Relaxed surfaces of Al5O8 (P63mc)

Miller indices refer to the conventional cell with roughly a = 5.6 Å, c = 9.0 Å. A slab's termination, or an adsorbate's site, needn't be the most stable one. Unless it was free, the lattice is the bulk crystal's, which may come from another functional.

A (11-22) slab (50 Al and 80 O atoms, net moment 10 μB), relaxed in r2SCAN with the first 52 atoms held:
130
Lattice="9.5978 0 0 0 10.5176 0 0 0 26.2273" pbc="T T F"
O 2.459 0.627 10.937
O 2.34 5.886 10.937
O 3.199 3.121 10.975
O 7.953 3.134 10.983
O 1.6 8.379 10.975
O 6.444 8.393 10.983
O 7.258 0.518 11.113
O 7.139 5.777 11.113
Al 6.399 3.994 11.516
Al 7.998 9.252 11.516
Al 8.822 1.578 11.6
Al 5.575 6.837 11.6
Al 4.023 1.534 11.67
Al 0.776 6.793 11.67
Al 3.199 4.657 11.927
Al 1.6 9.916 11.927
O 5.621 2.425 12.127
O 8.775 7.683 12.127
O 0.822 2.383 12.194
O 4.918 5.101 12.202
O 3.977 7.642 12.194
O 9.479 10.36 12.202
O 4.799 0.059 12.337
O 0 5.318 12.337
Al 6.351 0.826 12.812
Al 8.046 6.085 12.812
O 3.154 1.674 13.338
O 7.998 1.661 13.33
O 7.139 4.426 13.292
O 1.645 6.933 13.338
O 6.399 6.92 13.33
O 7.258 9.685 13.292
O 2.34 4.317 13.468
O 2.459 9.576 13.468
Al 1.6 2.534 13.871
Al 3.199 7.793 13.871
Al 4.023 0.118 13.955
Al 8.822 0.075 14.025
Al 5.575 5.333 14.025
Al 0.776 5.377 13.955
Al 7.998 3.197 14.282
Al 6.399 8.456 14.282
O 5.621 0.924 14.549
O 0.822 0.965 14.482
O 3.977 6.224 14.482
O 8.775 6.182 14.549
O 0.119 3.642 14.557
O 4.68 8.9 14.557
O 4.799 3.858 14.691
O 0 9.117 14.691
Al 3.247 4.625 15.167
Al 1.552 9.884 15.167
O 5.65 5.137 7.377
O 8.746 10.396 7.377
O 4.982 2.831 7.532
O 9.415 8.09 7.532
Al 6.448 3.702 8.137
Al 7.949 8.96 8.137
O 7.348 2.187 8.629
O 7.965 4.624 8.601
O 7.049 7.446 8.629
O 6.432 9.882 8.601
O 3.158 4.573 8.682
O 1.641 9.832 8.682
Al 0.134 0.161 8.782
O 2.502 1.827 8.805
Al 4.665 5.42 8.782
O 2.296 7.086 8.805
Al 3.919 2.906 9.032
Al 0.88 8.165 9.032
Al 3.123 0.16 9.295
Al 1.676 5.419 9.295
Al 8.731 3.215 9.402
Al 5.665 8.474 9.402
Al 6.451 0.894 9.496
Al 7.946 6.153 9.496
O 0.795 3.87 9.598
O 4.003 9.129 9.598
O 4.721 1.286 9.781
O 5.491 4.044 9.753
O 0.078 6.545 9.781
O 8.906 9.303 9.753
O 0.004 1.535 9.873
O 4.795 6.794 9.873
Al 1.608 2.382 10.384
Al 3.191 7.641 10.384
O 3.187 0.177 15.709
O 2.332 2.995 15.663
O 1.612 5.436 15.709
O 2.467 8.254 15.663
O 8.052 0.253 15.811
O 7.161 2.84 15.774
O 6.345 5.512 15.811
O 7.235 8.099 15.774
Al 6.369 1.021 16.333
Al 5.6 3.682 16.262
Al 8.028 6.28 16.333
Al 8.797 8.941 16.262
Al 0.744 3.863 16.397
Al 4.055 9.122 16.397
Al 3.26 1.766 16.579
Al 1.539 7.025 16.579
O 4.932 2.104 16.755
O 9.465 7.362 16.755
O 8.815 4.714 16.924
O 4.048 4.773 16.89
O 0.751 10.032 16.89
O 5.582 9.973 16.924
O 0.033 2.308 17.078
O 4.766 7.567 17.078
Al 8.858 0.602 17.602
Al 5.539 5.86 17.602
Al 7.963 3.279 17.686
Al 6.434 8.537 17.686
O 7.358 1.554 17.891
O 6.367 4.178 17.875
O 7.039 6.813 17.891
O 8.03 9.437 17.875
O 2.504 1.493 18.124
O 2.295 6.752 18.124
O 1.695 3.994 18.218
O 3.104 9.252 18.218
Al 3.01 5.139 18.298
Al 1.789 10.398 18.298
Al 0.959 2.406 18.658
Al 3.84 7.665 18.658
O 0.399 0.706 19.102
O 4.4 5.964 19.102
O 9.014 3.285 19.321
O 5.382 8.544 19.321

A (10-13) slab (50 Al and 80 O atoms, net moment 10 μB), relaxed in r2SCAN with the first 55 atoms held:
130
Lattice="5.5413 0 0 2.7707 16.9464 0 0 0 27.4463" pbc="T T F"
Al 1.427 2.171 11.201
Al 4.115 2.171 11.201
Al 5.541 14.442 11.208
O 2.771 3.435 11.59
O 5.541 3.389 11.601
Al 2.771 5.289 11.63
O 4.259 15.758 11.925
O 6.823 15.758 11.925
O 2.771 7.235 11.956
O 5.541 11.182 12.023
O 5.541 7.47 12.109
Al 5.541 9.265 12.058
O 2.771 11.152 12.06
Al 2.771 0.193 12.429
O 1.346 1.339 12.892
O 4.195 1.339 12.892
Al 5.541 4.342 13.137
O 1.489 5.348 13.127
O 4.053 5.348 13.127
O 5.541 13.872 13.096
Al 1.344 7.287 13.286
Al 4.197 7.287 13.286
O 4.117 9.171 13.29
O 6.966 9.171 13.29
O 2.771 13.905 13.375
Al 5.541 12.136 13.558
Al 2.771 10.365 13.739
Al 4.115 15.04 13.733
Al 6.968 15.04 13.733
O 2.771 16.305 14.122
O 5.541 16.258 14.133
Al 5.541 1.213 14.161
O 5.541 3.158 14.487
O 4.053 11.682 14.456
O 7.03 11.682 14.456
O 2.771 3.393 14.641
Al 2.771 5.188 14.589
O 2.771 7.106 14.554
O 5.541 7.075 14.591
Al 2.771 13.063 14.961
O 4.195 14.209 15.423
O 6.888 14.209 15.423
O 2.771 9.795 15.627
Al 2.771 0.265 15.668
O 1.282 1.271 15.659
O 4.259 1.271 15.659
Al 1.427 3.21 15.817
Al 4.115 3.21 15.817
O 1.346 5.094 15.821
O 4.195 5.094 15.821
O 5.541 9.828 15.906
Al 2.771 8.059 16.09
Al 5.541 6.288 16.271
Al 4.197 10.964 16.264
Al 6.885 10.964 16.264
O 2.771 2.378 6.986
O 5.541 15.858 7.025
Al 2.771 0.698 7.345
O 2.771 5.212 8.109
O 4.119 13.681 8.071
O 6.963 13.681 8.071
O 1.245 0.394 8.187
O 4.296 0.394 8.187
O 5.541 5.264 8.292
Al 4.272 15.506 8.304
Al 6.81 15.506 8.304
Al 2.771 3.429 8.357
O 5.541 7.712 8.667
Al 5.541 1.488 8.834
Al 1.393 6.306 8.763
Al 4.148 6.306 8.763
Al 5.541 13.037 8.956
O 2.771 7.502 9.08
O 1.256 2.906 9.331
O 4.285 2.906 9.331
Al 5.541 9.339 9.331
O 5.541 11.18 9.327
Al 2.771 13.314 9.261
O 2.771 15.34 9.443
O 2.771 11.5 9.526
O 5.541 15.279 9.57
Al 5.541 4.297 9.874
O 1.385 5.449 10.396
O 4.156 5.449 10.396
O 4.294 13.201 10.548
O 6.788 13.201 10.548
O 5.541 0.996 10.612
Al 2.771 8.379 10.604
O 4.248 9.392 10.591
O 6.834 9.392 10.591
O 2.771 1.035 10.831
Al 4.067 11.384 10.787
Al 7.016 11.384 10.787
Al 2.771 16.189 11.031
O 2.771 12.174 16.646
O 5.541 12.209 16.646
Al 5.541 14.002 16.794
O 1.3 7.596 16.996
O 4.241 7.596 16.996
O 5.541 15.986 17.034
O 2.771 16.276 16.972
Al 5.541 1.12 17.144
O 2.771 2.987 17.061
O 5.541 2.997 17.098
Al 5.541 8.99 17.558
O 4.188 10.187 17.927
O 6.895 10.187 17.927
Al 2.771 13.098 18.218
O 4.188 14.16 18.151
O 6.895 14.16 18.151
Al 4.043 15.978 18.152
Al 7.04 15.978 18.152
O 5.541 5.68 18.258
O 1.444 0.867 18.401
O 4.097 0.867 18.401
O 2.771 5.822 18.464
Al 2.771 2.141 18.629
Al 5.541 3.912 18.68
Al 1.394 7.048 18.889
Al 4.147 7.048 18.889
Al 2.771 9.991 18.91
O 5.541 8.104 19.168
O 2.771 8.257 19.279
O 1.519 3.376 19.439
O 4.022 3.376 19.439
O 2.771 11.738 19.434
O 2.771 15.913 19.531
Al 2.771 4.583 19.814
O 1.652 5.941 20.414
O 3.89 5.941 20.414

A (10-12) slab (40 Al and 64 O atoms, net moment 8 μB), relaxed in r2SCAN with the first 40 atoms held:
104
Lattice="5.5413 0 0 0 13.1161 0 0 0 27.0452" pbc="T T F"
Al 1.427 4.277 11.164
Al 4.115 4.277 11.164
O 0 5.549 11.321
O 2.771 5.592 11.302
Al 0 1.393 11.553
O 1.424 11.549 11.862
O 4.117 11.549 11.862
Al 2.771 12.807 12.073
Al 1.344 9.699 12.222
Al 4.197 9.699 12.222
O 1.489 7.766 12.441
O 4.053 7.766 12.441
O 1.489 1.121 12.522
O 4.053 1.121 12.522
Al 0 6.781 12.644
Al 2.771 2.573 12.75
O 1.346 3.787 12.983
O 4.195 3.787 12.983
O 0 9.743 13.544
O 2.771 9.766 13.502
Al 2.771 7.891 13.906
O 2.771 12.612 14.035
O 0 5.879 14.198
Al 0 3.908 14.253
O 2.771 6.14 14.303
O 0 12.698 14.303
Al 1.344 0.765 14.435
Al 4.197 0.765 14.435
O 2.771 2.037 14.592
O 0 2.081 14.572
Al 2.771 10.998 14.824
O 1.346 8.037 15.133
O 4.195 8.037 15.133
Al 0 9.295 15.343
Al 1.427 6.188 15.492
Al 4.115 6.188 15.492
O 1.282 4.254 15.711
O 4.259 4.254 15.711
O 1.282 10.725 15.793
O 4.259 10.725 15.793
O 2.771 3.66 6.983
O 2.771 0.246 7.614
O 2.771 6.647 7.551
Al 2.771 2.086 7.667
O 0 6.718 7.717
O 0 9.177 7.659
O 0 12.63 7.658
Al 1.39 7.844 7.981
Al 4.151 7.844 7.981
Al 0 10.886 8.044
Al 2.771 4.949 8.133
O 2.771 9.071 8.07
O 1.264 1.96 8.572
O 4.277 1.96 8.572
Al 1.365 0.122 8.758
Al 4.176 0.122 8.758
Al 0 3.147 8.971
O 1.257 4.628 9.191
O 4.284 4.628 9.191
O 1.339 11.24 9.201
O 4.202 11.24 9.201
Al 2.771 10.216 9.411
Al 0 6.091 9.452
O 1.383 7.322 9.748
O 4.158 7.322 9.748
O 2.771 0.139 10.187
O 0 0.173 10.202
Al 0 11.479 10.732
O 0 3.014 10.808
O 2.771 3.08 11.019
Al 2.771 7.399 10.988
O 2.771 9.363 10.961
O 0 9.682 11.013
Al 2.771 3.301 15.89
Al 0 12.064 15.919
O 1.334 0.288 16.35
O 4.208 0.288 16.35
O 2.771 6.229 16.746
O 0 6.25 16.784
Al 0 4.423 17.195
O 0 2.589 17.445
O 0 9.126 17.402
O 2.771 2.492 17.482
O 2.771 9.22 17.461
Al 2.771 0.385 17.683
Al 1.388 10.469 17.734
Al 4.153 10.469 17.734
Al 0 0.545 17.795
O 0 11.698 17.788
O 2.771 11.656 17.943
Al 0 7.446 18.161
O 1.419 4.493 18.491
O 4.122 4.493 18.491
Al 2.771 5.763 18.452
Al 1.319 2.69 18.671
Al 4.222 2.69 18.671
O 1.416 0.909 18.838
O 4.125 0.909 18.838
O 1.523 7.144 19.005
O 4.019 7.144 19.005
Al 2.771 8.424 19.111
O 1.557 9.801 19.479
O 3.984 9.801 19.479
O 0 2.866 20.003

A (10-10) slab (30 Al and 48 O atoms, net moment 6 μB), relaxed in r2SCAN:
78
Lattice="5.5413 0 0 0 8.9395 0 0 0 28.3167" pbc="T T F"
O 0 5.866 6.741
O 2.771 5.03 7.216
O 1.377 2.489 7.798
O 4.165 2.489 7.798
Al 1.402 6.056 7.872
Al 4.139 6.056 7.872
Al 2.771 3.563 8.422
O 0 7.082 8.532
Al 0 1.641 8.614
O 2.771 7.088 8.626
O 1.443 4.893 9.329
O 4.098 4.893 9.329
O 1.258 0.478 9.466
O 4.283 0.478 9.466
O 2.771 2.658 10.046
Al 2.771 8.457 10.063
O 0 2.663 10.188
Al 0 4.442 10.248
Al 2.771 5.915 10.213
Al 0 8.131 10.155
O 1.467 7.218 10.845
O 4.074 7.218 10.845
Al 1.4 1.746 10.998
Al 4.141 1.746 10.998
O 2.771 0.689 11.604
O 0 0.511 11.659
O 2.771 5.216 11.802
O 0 5.06 11.887
O 1.379 2.651 12.562
O 4.162 2.651 12.562
Al 1.446 6.192 12.566
Al 4.095 6.192 12.566
Al 2.771 1.681 13.311
O 0 7.159 13.334
Al 0 0.033 13.382
Al 0 3.616 13.383
O 2.771 7.145 13.386
O 1.259 4.989 14.111
O 4.282 4.989 14.111
O 1.511 0.52 14.205
O 4.03 0.52 14.205
O 0 2.676 14.931
Al 2.771 4.502 14.935
Al 2.771 8.086 14.934
O 2.771 2.689 14.983
Al 0 6.151 15.006
Al 1.324 1.722 15.751
Al 4.217 1.722 15.751
O 1.392 7.121 15.755
O 4.15 7.121 15.755
O 2.771 0.591 16.429
O 0 0.746 16.514
O 2.771 4.981 16.658
O 0 5.159 16.713
Al 1.37 6.216 17.318
Al 4.171 6.216 17.318
O 1.304 2.748 17.472
O 4.238 2.748 17.472
Al 0 1.445 18.104
O 2.771 7.132 18.129
Al 2.771 8.912 18.069
Al 2.771 3.661 18.162
Al 0 3.988 18.254
O 0 7.127 18.27
O 1.513 4.948 18.851
O 4.029 4.948 18.851
O 1.327 0.423 18.987
O 4.214 0.423 18.987
O 0 2.618 19.691
Al 2.771 6.111 19.703
O 2.771 2.613 19.785
Al 0 8.033 19.895
Al 1.369 1.586 20.445
Al 4.173 1.586 20.445
O 1.394 6.959 20.518
O 4.147 6.959 20.518
O 0 0.56 21.101
O 2.771 1.396 21.576

A (10-12) slab (40 Al and 64 O atoms, net moment 8 μB), relaxed in r2SCAN with the first 42 atoms held:
104
Lattice="5.5413 0 0 0 13.1161 0 0 0 27.7546" pbc="T T F"
O 0 5.549 11.321
O 2.771 5.592 11.302
Al 0 1.393 11.553
O 1.424 11.549 11.862
O 4.117 11.549 11.862
Al 2.771 12.807 12.073
Al 1.344 9.699 12.222
Al 4.197 9.699 12.222
O 1.489 7.766 12.441
O 4.053 7.766 12.441
O 1.489 1.121 12.522
O 4.053 1.121 12.522
Al 0 6.781 12.644
Al 2.771 2.573 12.75
O 1.346 3.787 12.983
O 4.195 3.787 12.983
O 0 9.743 13.544
O 2.771 9.766 13.502
Al 2.771 7.891 13.906
O 2.771 12.612 14.035
O 0 5.879 14.198
Al 0 3.908 14.253
O 2.771 6.14 14.303
O 0 12.698 14.303
Al 1.344 0.765 14.435
Al 4.197 0.765 14.435
O 2.771 2.037 14.592
O 0 2.081 14.572
Al 2.771 10.998 14.824
O 1.346 8.037 15.133
O 4.195 8.037 15.133
Al 0 9.295 15.343
Al 1.427 6.188 15.492
Al 4.115 6.188 15.492
O 1.282 4.254 15.711
O 4.259 4.254 15.711
O 1.282 10.725 15.793
O 4.259 10.725 15.793
Al 2.771 3.269 15.914
Al 0 12.178 16.021
O 1.424 0.275 16.254
O 4.117 0.275 16.254
O 2.771 3.601 6.996
O 2.771 6.582 7.538
O 0 8.737 7.527
Al 2.771 2.033 7.686
O 0 6.604 7.698
O 2.771 0.205 7.752
Al 1.45 7.778 7.994
Al 4.091 7.778 7.994
Al 2.771 4.895 8.136
O 2.771 9.037 8.105
O 1.243 1.913 8.571
O 4.298 1.913 8.571
Al 0 3.124 8.99
Al 1.52 0.156 9.093
Al 4.021 0.156 9.093
O 1.255 4.609 9.192
O 4.286 4.609 9.192
O 1.36 11.425 9.238
O 4.182 11.425 9.238
Al 2.771 10.333 9.307
Al 0 6.078 9.486
O 1.383 7.284 9.751
O 4.158 7.284 9.751
O 0 0.2 10.194
O 2.771 0.29 10.358
Al 0 11.371 10.494
O 0 3.018 10.821
O 2.771 9.414 10.921
O 2.771 3.107 11.026
Al 2.771 7.413 10.971
O 0 9.658 11.01
Al 1.443 4.313 11.177
Al 4.099 4.313 11.177
O 0 6.24 16.787
O 2.771 6.195 16.751
Al 0 4.422 17.186
O 0 9.073 17.321
O 0 2.643 17.362
O 2.771 2.38 17.477
O 2.771 9.147 17.492
Al 2.771 0.306 17.637
Al 1.451 10.338 17.692
Al 4.091 10.338 17.692
O 0 11.58 17.932
O 2.771 11.627 17.901
Al 0 7.442 18.178
O 1.447 4.432 18.482
O 4.094 4.432 18.482
Al 2.771 5.77 18.483
Al 1.28 2.576 18.566
Al 4.261 2.576 18.566
O 1.431 0.81 18.89
O 4.111 0.81 18.89
O 1.531 7.097 19.015
O 4.01 7.097 19.015
Al 2.771 8.46 19.135
Al 0 12.96 19.229
O 1.419 9.686 19.572
O 4.123 9.686 19.572
O 0 2.785 19.93
Al 0 10.402 20.197
O 0 12.01 20.666

A (0001) slab (20 Al and 32 O atoms, net moment 4 μB), relaxed in r2SCAN with the first 26 atoms held:
52
Lattice="5.5413 0 0 -2.7707 4.7989 0 0 0 31.0186" pbc="T T F"
Al 2.771 1.6 11.43
O -1.282 2.459 11.953
O 1.282 2.459 11.953
O 0 4.68 11.953
O 0 0 12.207
Al 0 1.552 13.11
Al -1.427 4.023 13.11
Al 1.427 4.023 13.11
O 1.424 0.822 14.107
O 4.117 0.822 14.107
O 0 3.199 14.092
O 2.771 3.154 14.107
Al 2.771 1.6 15.119
Al 0 3.199 15.899
O 2.771 0.119 16.422
O 1.489 2.34 16.422
O 4.053 2.34 16.422
O 0 0 16.677
Al 1.344 0.776 17.58
Al 4.197 0.776 17.58
Al 2.771 3.247 17.58
O 0 1.645 18.577
O 2.771 1.6 18.562
O -1.346 3.977 18.577
O 1.346 3.977 18.577
Al 0 3.199 19.589
O 2.771 0.089 7.604
O 1.462 2.355 7.604
O 4.079 2.355 7.604
O 0 0 7.736
Al 0 3.199 8.058
Al 1.378 0.796 8.576
Al 4.163 0.796 8.576
Al 2.771 3.207 8.576
O 0 1.705 9.547
O -1.294 3.947 9.547
O 1.294 3.947 9.547
O 2.771 1.6 9.667
Al 0 3.199 10.694
Al 2.771 1.6 20.337
O -1.302 2.447 20.882
O 1.302 2.447 20.882
O 0 4.703 20.882
O 0 0 21.215
Al 0 1.596 22.133
Al -1.388 4.001 22.133
Al 1.388 4.001 22.133
O 0 3.199 22.954
O 1.347 0.777 23.134
O 4.195 0.777 23.134
O 2.771 3.244 23.134
Al 2.771 1.6 23.466
